Relaxed structures from a DFT study of the reaction AlMe3 → AlMe2* + Me* (dissociative adsorption) on bare Rh(111)

They can include metastable forms and reference structures, such as a clean host or a free molecule. Learned potentials proposed many of the starting structures, and made any amorphous part.

A slab (AlC3H9Rh64, net moment 1.3 μB), relaxed in r2SCAN+rVV10 with the first 32 atoms held:
77
Lattice="10.7142 0 0 -5.3571 9.2788 0 0 0 25" pbc="T T F"
Rh 0 1.546 6
Rh 2.679 1.546 6
Rh 5.357 1.546 6
Rh 8.036 1.546 6
Rh -1.339 3.866 6
Rh 1.339 3.866 6
Rh 4.018 3.866 6
Rh 6.696 3.866 6
Rh -2.679 6.186 6
Rh 0 6.186 6
Rh 2.679 6.186 6
Rh 5.357 6.186 6
Rh -4.018 8.506 6
Rh -1.339 8.506 6
Rh 1.339 8.506 6
Rh 4.018 8.506 6
Rh 1.339 0.773 8.187
Rh 4.018 0.773 8.187
Rh 6.696 0.773 8.187
Rh 9.375 0.773 8.187
Rh 0 3.093 8.187
Rh 2.679 3.093 8.187
Rh 5.357 3.093 8.187
Rh 8.036 3.093 8.187
Rh -1.339 5.413 8.187
Rh 1.339 5.413 8.187
Rh 4.018 5.413 8.187
Rh 6.696 5.413 8.187
Rh -2.679 7.732 8.187
Rh 0 7.732 8.187
Rh 2.679 7.732 8.187
Rh 5.357 7.732 8.187
Rh 0.003 0.002 10.337
Rh 2.691 0.002 10.324
Rh 8.032 0.003 10.329
Rh 1.347 2.33 10.324
Rh 9.371 2.319 10.344
Rh 0.009 4.638 10.341
Rh 8.029 4.636 10.343
Rh -1.336 6.968 10.341
Rh 1.341 6.961 10.339
Rh 4.02 6.956 10.33
Rh 6.693 6.957 10.344
Rh 5.353 0.021 10.358
Rh 4.023 2.323 10.383
Rh 6.679 2.321 10.352
Rh 2.694 4.626 10.358
Rh 5.35 4.624 10.351
Rh 0.008 1.546 12.497
Rh 2.639 1.523 12.491
Rh 8.061 1.551 12.486
Rh -1.329 3.871 12.501
Rh 1.328 3.866 12.497
Rh 6.724 3.88 12.486
Rh -2.668 6.191 12.5
Rh -0.002 6.184 12.497
Rh 2.665 6.2 12.482
Rh 5.376 6.205 12.487
Rh -4.014 8.512 12.497
Rh -1.346 8.495 12.497
Rh 1.345 8.487 12.483
Rh 4.024 8.509 12.486
Rh 5.409 1.521 12.698
Rh 4.024 3.926 12.696
Al 3.871 2.239 14.491
H 7.069 1.354 14.694
H 4.731 5.462 14.68
C 5.973 1.349 14.77
C 4.176 4.516 14.76
H 5.676 0.394 15.211
H 3.205 4.741 15.208
H 5.796 2.138 15.522
H 4.775 3.966 15.506
C 3.055 1.791 16.204
H 2.93 0.708 16.29
H 2.059 2.236 16.269
H 3.634 2.134 17.066

A slab (AlC3H9Rh64, net moment 1.4 μB), relaxed in r2SCAN+rVV10 with the first 32 atoms held:
77
Lattice="10.7142 0 0 -5.3571 9.2788 0 0 0 25" pbc="T T F"
Rh 0 1.546 6
Rh 2.679 1.546 6
Rh 5.357 1.546 6
Rh 8.036 1.546 6
Rh -1.339 3.866 6
Rh 1.339 3.866 6
Rh 4.018 3.866 6
Rh 6.696 3.866 6
Rh -2.679 6.186 6
Rh 0 6.186 6
Rh 2.679 6.186 6
Rh 5.357 6.186 6
Rh -4.018 8.506 6
Rh -1.339 8.506 6
Rh 1.339 8.506 6
Rh 4.018 8.506 6
Rh 1.339 0.773 8.187
Rh 4.018 0.773 8.187
Rh 6.696 0.773 8.187
Rh 9.375 0.773 8.187
Rh 0 3.093 8.187
Rh 2.679 3.093 8.187
Rh 5.357 3.093 8.187
Rh 8.036 3.093 8.187
Rh -1.339 5.413 8.187
Rh 1.339 5.413 8.187
Rh 4.018 5.413 8.187
Rh 6.696 5.413 8.187
Rh -2.679 7.732 8.187
Rh 0 7.732 8.187
Rh 2.679 7.732 8.187
Rh 5.357 7.732 8.187
Rh 2.683 0.008 10.334
Rh 5.356 0.01 10.349
Rh 8.029 0.004 10.335
Rh 10.713 -0.001 10.335
Rh 1.349 2.32 10.333
Rh 9.363 2.318 10.34
Rh -2.677 4.641 10.314
Rh 0.002 4.634 10.341
Rh 2.686 4.634 10.347
Rh 6.689 6.95 10.339
Rh -1.342 6.963 10.34
Rh 1.337 6.959 10.342
Rh 4.019 6.951 10.336
Rh 4.028 2.325 10.383
Rh 6.674 2.315 10.361
Rh 5.342 4.622 10.362
Rh -0.006 1.542 12.493
Rh 2.654 1.53 12.487
Rh 8.048 1.54 12.5
Rh -1.35 3.865 12.493
Rh 1.315 3.865 12.485
Rh 6.722 3.879 12.488
Rh -2.684 6.177 12.492
Rh -0.01 6.18 12.497
Rh 2.672 6.202 12.485
Rh 5.359 6.197 12.502
Rh -4.025 8.5 12.493
Rh -1.352 8.484 12.484
Rh 1.351 8.492 12.485
Rh 4.022 8.507 12.493
Rh 5.358 1.499 12.713
Rh 3.974 3.888 12.704
Al 5.503 3.192 14.515
H 2.315 4.06 14.692
H -0.672 9.267 14.723
C 5.247 0.928 14.787
C 3.41 4.055 14.779
H 6.23 0.699 15.207
H 3.706 5.008 15.227
H 3.574 3.26 15.529
H 4.677 1.48 15.557
C 6.341 3.685 16.204
H 7.338 3.24 16.272
H 6.468 4.769 16.254
H 5.771 3.37 17.083

A slab (AlC3H9Rh64, net moment 1.4 μB), relaxed in r2SCAN+rVV10 with the first 32 atoms held:
77
Lattice="10.7142 0 0 -5.3571 9.2788 0 0 0 25" pbc="T T F"
Rh 0 1.546 6
Rh 2.679 1.546 6
Rh 5.357 1.546 6
Rh 8.036 1.546 6
Rh -1.339 3.866 6
Rh 1.339 3.866 6
Rh 4.018 3.866 6
Rh 6.696 3.866 6
Rh -2.679 6.186 6
Rh 0 6.186 6
Rh 2.679 6.186 6
Rh 5.357 6.186 6
Rh -4.018 8.506 6
Rh -1.339 8.506 6
Rh 1.339 8.506 6
Rh 4.018 8.506 6
Rh 1.339 0.773 8.187
Rh 4.018 0.773 8.187
Rh 6.696 0.773 8.187
Rh 9.375 0.773 8.187
Rh 0 3.093 8.187
Rh 2.679 3.093 8.187
Rh 5.357 3.093 8.187
Rh 8.036 3.093 8.187
Rh -1.339 5.413 8.187
Rh 1.339 5.413 8.187
Rh 4.018 5.413 8.187
Rh 6.696 5.413 8.187
Rh -2.679 7.732 8.187
Rh 0 7.732 8.187
Rh 2.679 7.732 8.187
Rh 5.357 7.732 8.187
Rh 8.026 0 10.333
Rh 1.337 2.321 10.314
Rh 6.689 2.313 10.348
Rh 9.373 2.314 10.341
Rh -2.677 4.638 10.342
Rh 0.003 4.644 10.342
Rh 2.686 4.63 10.339
Rh 5.357 4.631 10.336
Rh -4.011 6.963 10.336
Rh -1.338 6.968 10.346
Rh 1.335 6.967 10.334
Rh 4.019 6.958 10.334
Rh -5.345 9.277 10.339
Rh 5.347 0.005 10.382
Rh 4.032 2.303 10.361
Rh -2.656 9.274 10.361
Rh 0.011 1.545 12.493
Rh 8.06 1.545 12.485
Rh 2.654 1.561 12.489
Rh -1.329 3.86 12.497
Rh 1.346 3.857 12.493
Rh 4.017 3.878 12.501
Rh 6.702 3.881 12.485
Rh -2.69 6.171 12.484
Rh 0.011 6.165 12.486
Rh 2.686 6.182 12.493
Rh 5.354 6.188 12.492
Rh -4.028 8.5 12.502
Rh 1.367 8.492 12.486
Rh 4.026 8.501 12.493
Rh 5.399 1.569 12.71
Rh -1.336 8.455 12.708
Al 3.859 0.854 14.513
H 7.043 1.77 14.706
H -0.525 6.973 14.699
C 5.948 1.739 14.787
C -1.181 7.853 14.763
H 5.628 2.68 15.242
H -2.147 7.527 15.156
H 5.798 0.933 15.526
H -0.687 8.438 15.562
C 3.018 1.312 16.21
H 2.047 0.814 16.29
H 2.832 2.388 16.255
H 3.612 1.034 17.085

A slab (AlC3H9Rh64, net moment 1.3 μB), relaxed in r2SCAN+rVV10 with the first 32 atoms held:
77
Lattice="10.7142 0 0 -5.3571 9.2788 0 0 0 25" pbc="T T F"
Rh 0 1.546 6
Rh 2.679 1.546 6
Rh 5.357 1.546 6
Rh 8.036 1.546 6
Rh -1.339 3.866 6
Rh 1.339 3.866 6
Rh 4.018 3.866 6
Rh 6.696 3.866 6
Rh -2.679 6.186 6
Rh 0 6.186 6
Rh 2.679 6.186 6
Rh 5.357 6.186 6
Rh -4.018 8.506 6
Rh -1.339 8.506 6
Rh 1.339 8.506 6
Rh 4.018 8.506 6
Rh 1.339 0.773 8.187
Rh 4.018 0.773 8.187
Rh 6.696 0.773 8.187
Rh 9.375 0.773 8.187
Rh 0 3.093 8.187
Rh 2.679 3.093 8.187
Rh 5.357 3.093 8.187
Rh 8.036 3.093 8.187
Rh -1.339 5.413 8.187
Rh 1.339 5.413 8.187
Rh 4.018 5.413 8.187
Rh 6.696 5.413 8.187
Rh -2.679 7.732 8.187
Rh 0 7.732 8.187
Rh 2.679 7.732 8.187
Rh 5.357 7.732 8.187
Rh 0.003 0.002 10.337
Rh 2.691 0.002 10.324
Rh 8.033 0.003 10.329
Rh 1.347 2.33 10.324
Rh 9.371 2.319 10.343
Rh 0.009 4.638 10.341
Rh 8.029 4.636 10.343
Rh -1.336 6.968 10.341
Rh 1.342 6.961 10.339
Rh 4.02 6.955 10.33
Rh 6.694 6.957 10.344
Rh 5.353 0.02 10.359
Rh 4.023 2.323 10.383
Rh 6.679 2.321 10.352
Rh 2.694 4.626 10.358
Rh 5.35 4.624 10.352
Rh 0.007 1.546 12.497
Rh 2.638 1.523 12.491
Rh 8.061 1.551 12.485
Rh -1.33 3.871 12.5
Rh 1.327 3.866 12.496
Rh 6.723 3.88 12.486
Rh -2.669 6.191 12.5
Rh -0.002 6.184 12.497
Rh 2.665 6.2 12.482
Rh 5.375 6.205 12.486
Rh -4.015 8.512 12.497
Rh -1.346 8.494 12.497
Rh 1.345 8.487 12.483
Rh 4.024 8.509 12.486
Rh 5.409 1.521 12.698
Rh 4.023 3.924 12.697
Al 3.872 2.237 14.493
H 7.062 1.384 14.702
H 4.742 5.426 14.698
C 5.966 1.349 14.773
C 4.159 4.497 14.77
H 5.689 0.383 15.201
H 3.186 4.745 15.199
H 5.768 2.122 15.537
H 4.729 3.937 15.533
C 3.031 1.757 16.187
H 2.029 2.191 16.242
H 2.916 0.672 16.254
H 3.593 2.092 17.064

A slab (AlC3H9Rh64, net moment 1.6 μB), relaxed in r2SCAN+rVV10 with the first 32 atoms held:
77
Lattice="10.7142 0 0 -5.3571 9.2788 0 0 0 25" pbc="T T F"
Rh 0 1.546 6
Rh 2.679 1.546 6
Rh 5.357 1.546 6
Rh 8.036 1.546 6
Rh -1.339 3.866 6
Rh 1.339 3.866 6
Rh 4.018 3.866 6
Rh 6.696 3.866 6
Rh -2.679 6.186 6
Rh 0 6.186 6
Rh 2.679 6.186 6
Rh 5.357 6.186 6
Rh -4.018 8.506 6
Rh -1.339 8.506 6
Rh 1.339 8.506 6
Rh 4.018 8.506 6
Rh 1.339 0.773 8.187
Rh 4.018 0.773 8.187
Rh 6.696 0.773 8.187
Rh 9.375 0.773 8.187
Rh 0 3.093 8.187
Rh 2.679 3.093 8.187
Rh 5.357 3.093 8.187
Rh 8.036 3.093 8.187
Rh -1.339 5.413 8.187
Rh 1.339 5.413 8.187
Rh 4.018 5.413 8.187
Rh 6.696 5.413 8.187
Rh -2.679 7.732 8.187
Rh 0 7.732 8.187
Rh 2.679 7.732 8.187
Rh 5.357 7.732 8.187
Rh 2.693 0.002 10.345
Rh 8.027 0.01 10.327
Rh 1.341 2.317 10.338
Rh 4.018 2.305 10.339
Rh 9.363 2.318 10.341
Rh -0.001 4.65 10.341
Rh 5.355 4.636 10.334
Rh 8.029 4.642 10.338
Rh -4.016 6.961 10.33
Rh 1.331 6.959 10.328
Rh 4.016 6.959 10.337
Rh 5.351 0.005 10.383
Rh 6.679 2.304 10.351
Rh 2.693 4.634 10.37
Rh -1.332 6.982 10.355
Rh -5.355 9.275 10.35
Rh 8.041 1.546 12.505
Rh -0.02 1.554 12.499
Rh 2.63 1.553 12.474
Rh -1.339 3.865 12.495
Rh 1.316 3.874 12.498
Rh 3.995 3.876 12.546
Rh 6.732 3.885 12.475
Rh -2.676 6.165 12.479
Rh 0.004 6.179 12.502
Rh 2.677 6.192 12.498
Rh 5.356 6.199 12.483
Rh -4.042 8.514 12.496
Rh 1.378 8.483 12.494
Rh 4.007 8.506 12.498
Rh 5.334 1.619 12.679
Rh -1.401 8.484 12.7
C 4.767 2.694 14.417
H 4.253 3.733 14.371
Al 0.192 9.176 14.448
H -3.253 8.278 14.595
C -2.155 8.397 14.69
H 4.056 2.145 15.043
H 5.661 2.933 15.002
H -1.811 7.519 15.245
H 3.305 0.007 15.328
C 0.588 9.227 16.352
H 6.958 0.33 16.507
H 0.546 8.222 16.781
H 5.255 0.58 16.916

A slab (AlC3H9Rh64, net moment 1.6 μB), relaxed in r2SCAN+rVV10 with the first 32 atoms held:
77
Lattice="10.7142 0 0 -5.3571 9.2788 0 0 0 25" pbc="T T F"
Rh 0 1.546 6
Rh 2.679 1.546 6
Rh 5.357 1.546 6
Rh 8.036 1.546 6
Rh -1.339 3.866 6
Rh 1.339 3.866 6
Rh 4.018 3.866 6
Rh 6.696 3.866 6
Rh -2.679 6.186 6
Rh 0 6.186 6
Rh 2.679 6.186 6
Rh 5.357 6.186 6
Rh -4.018 8.506 6
Rh -1.339 8.506 6
Rh 1.339 8.506 6
Rh 4.018 8.506 6
Rh 1.339 0.773 8.187
Rh 4.018 0.773 8.187
Rh 6.696 0.773 8.187
Rh 9.375 0.773 8.187
Rh 0 3.093 8.187
Rh 2.679 3.093 8.187
Rh 5.357 3.093 8.187
Rh 8.036 3.093 8.187
Rh -1.339 5.413 8.187
Rh 1.339 5.413 8.187
Rh 4.018 5.413 8.187
Rh 6.696 5.413 8.187
Rh -2.679 7.732 8.187
Rh 0 7.732 8.187
Rh 2.679 7.732 8.187
Rh 5.357 7.732 8.187
Rh 0.002 0 10.336
Rh 8.034 0.002 10.329
Rh -1.339 2.319 10.341
Rh 1.347 2.33 10.327
Rh 0.01 4.638 10.342
Rh 5.358 4.625 10.339
Rh 8.032 4.635 10.339
Rh -1.339 6.969 10.34
Rh 1.345 6.961 10.339
Rh 4.02 6.955 10.335
Rh -2.672 9.278 10.326
Rh 5.35 0.022 10.357
Rh 4.022 2.324 10.383
Rh 6.68 2.318 10.353
Rh 2.694 4.625 10.35
Rh 6.682 6.952 10.37
Rh 0.007 1.547 12.498
Rh 2.639 1.523 12.494
Rh 8.059 1.55 12.483
Rh -1.322 3.87 12.499
Rh 1.334 3.866 12.504
Rh 6.745 3.862 12.48
Rh -2.656 6.191 12.497
Rh -0.001 6.185 12.495
Rh 2.641 6.206 12.476
Rh 5.381 6.195 12.546
Rh -4.016 8.511 12.498
Rh -1.346 8.497 12.497
Rh 1.34 8.496 12.482
Rh 4.016 8.521 12.485
Rh 5.401 1.526 12.71
Rh 4.041 3.941 12.669
C 4.6 5.004 14.416
H 5.123 6.037 14.375
Al 3.801 2.244 14.465
H 6.879 0.928 14.725
C 5.869 1.342 14.812
H 5.306 4.45 15.045
H 3.704 5.246 14.997
H 5.305 0.604 15.397
H 5.992 2.256 15.409
C 3.202 2.43 16.309
H 2.275 3.009 16.338
H 2.991 1.452 16.748
H 3.936 2.93 16.947

A slab (AlC3H9Rh64, net moment 1.6 μB), relaxed in r2SCAN+rVV10 with the first 32 atoms held:
77
Lattice="10.7142 0 0 -5.3571 9.2788 0 0 0 25" pbc="T T F"
Rh 0 1.546 6
Rh 2.679 1.546 6
Rh 5.357 1.546 6
Rh 8.036 1.546 6
Rh -1.339 3.866 6
Rh 1.339 3.866 6
Rh 4.018 3.866 6
Rh 6.696 3.866 6
Rh -2.679 6.186 6
Rh 0 6.186 6
Rh 2.679 6.186 6
Rh 5.357 6.186 6
Rh -4.018 8.506 6
Rh -1.339 8.506 6
Rh 1.339 8.506 6
Rh 4.018 8.506 6
Rh 1.339 0.773 8.187
Rh 4.018 0.773 8.187
Rh 6.696 0.773 8.187
Rh 9.375 0.773 8.187
Rh 0 3.093 8.187
Rh 2.679 3.093 8.187
Rh 5.357 3.093 8.187
Rh 8.036 3.093 8.187
Rh -1.339 5.413 8.187
Rh 1.339 5.413 8.187
Rh 4.018 5.413 8.187
Rh 6.696 5.413 8.187
Rh -2.679 7.732 8.187
Rh 0 7.732 8.187
Rh 2.679 7.732 8.187
Rh 5.357 7.732 8.187
Rh 0.002 0 10.337
Rh 2.685 -0.001 10.326
Rh 8.034 0.003 10.329
Rh -1.339 2.319 10.341
Rh 1.347 2.33 10.327
Rh 0.011 4.638 10.342
Rh 5.358 4.625 10.338
Rh 8.032 4.635 10.34
Rh -1.339 6.969 10.34
Rh 1.345 6.961 10.339
Rh 4.02 6.955 10.335
Rh 5.35 0.022 10.357
Rh 4.022 2.324 10.383
Rh 6.68 2.319 10.352
Rh 2.695 4.625 10.351
Rh 6.682 6.952 10.37
Rh 0.007 1.547 12.497
Rh 2.638 1.523 12.494
Rh 8.06 1.551 12.483
Rh -1.321 3.87 12.499
Rh 1.333 3.866 12.505
Rh 6.746 3.864 12.48
Rh -2.656 6.192 12.498
Rh -0.001 6.186 12.495
Rh 2.642 6.207 12.477
Rh 5.381 6.195 12.545
Rh -4.017 8.511 12.497
Rh -1.346 8.498 12.498
Rh 1.339 8.496 12.482
Rh 4.016 8.522 12.484
Rh 5.402 1.527 12.707
Rh 4.042 3.941 12.669
C 4.606 4.998 14.417
H 5.123 6.035 14.374
Al 3.803 2.243 14.464
H 6.902 0.964 14.716
C 5.877 1.341 14.806
H 5.319 4.446 15.039
H 3.713 5.235 15.005
H 5.335 0.577 15.379
H 5.97 2.25 15.418
C 3.209 2.409 16.31
H 2.237 2.905 16.345
H 3.093 1.423 16.768
H 3.907 2.98 16.929

A slab (AlC3H9Rh64, net moment 1.8 μB), relaxed in r2SCAN+rVV10 with the first 32 atoms held:
77
Lattice="10.7142 0 0 -5.3571 9.2788 0 0 0 25" pbc="T T F"
Rh 0 1.546 6
Rh 2.679 1.546 6
Rh 5.357 1.546 6
Rh 8.036 1.546 6
Rh -1.339 3.866 6
Rh 1.339 3.866 6
Rh 4.018 3.866 6
Rh 6.696 3.866 6
Rh -2.679 6.186 6
Rh 0 6.186 6
Rh 2.679 6.186 6
Rh 5.357 6.186 6
Rh -4.018 8.506 6
Rh -1.339 8.506 6
Rh 1.339 8.506 6
Rh 4.018 8.506 6
Rh 1.339 0.773 8.187
Rh 4.018 0.773 8.187
Rh 6.696 0.773 8.187
Rh 9.375 0.773 8.187
Rh 0 3.093 8.187
Rh 2.679 3.093 8.187
Rh 5.357 3.093 8.187
Rh 8.036 3.093 8.187
Rh -1.339 5.413 8.187
Rh 1.339 5.413 8.187
Rh 4.018 5.413 8.187
Rh 6.696 5.413 8.187
Rh -2.679 7.732 8.187
Rh 0 7.732 8.187
Rh 2.679 7.732 8.187
Rh 5.357 7.732 8.187
Rh 2.681 0.002 10.329
Rh 10.71 0 10.336
Rh 1.344 2.319 10.342
Rh 9.367 2.325 10.331
Rh -0.006 4.634 10.343
Rh 2.683 4.635 10.342
Rh 5.351 4.631 10.329
Rh 8.035 4.63 10.331
Rh -1.341 6.962 10.342
Rh 4.016 6.957 10.34
Rh 2.668 9.274 10.322
Rh 5.362 0.015 10.358
Rh 4.036 2.324 10.381
Rh 6.688 2.317 10.367
Rh 6.685 6.949 10.357
Rh 1.343 6.96 10.362
Rh -0.002 1.545 12.5
Rh 2.661 1.545 12.487
Rh 8.076 1.511 12.508
Rh -1.341 3.866 12.506
Rh 1.305 3.851 12.494
Rh 4.003 3.865 12.532
Rh 6.707 3.899 12.507
Rh -2.679 6.182 12.499
Rh -0.01 6.179 12.498
Rh 2.66 6.196 12.538
Rh 5.369 6.198 12.536
Rh -4.017 8.508 12.489
Rh -1.346 8.488 12.487
Rh 1.345 8.494 12.495
Rh 4.023 8.534 12.491
Rh 5.328 1.519 12.728
C 3.982 5.452 14.178
Al 6.917 2.414 14.436
H 3.961 4.428 14.609
H 3.104 5.986 14.61
H 4.886 5.956 14.593
H 3.994 0.613 14.745
C 4.919 1.199 14.806
H 5.623 0.57 15.366
H 4.669 2.081 15.407
C 7.367 2.749 16.301
H 8.278 3.349 16.356
H 7.543 1.817 16.845
H 6.573 3.293 16.82
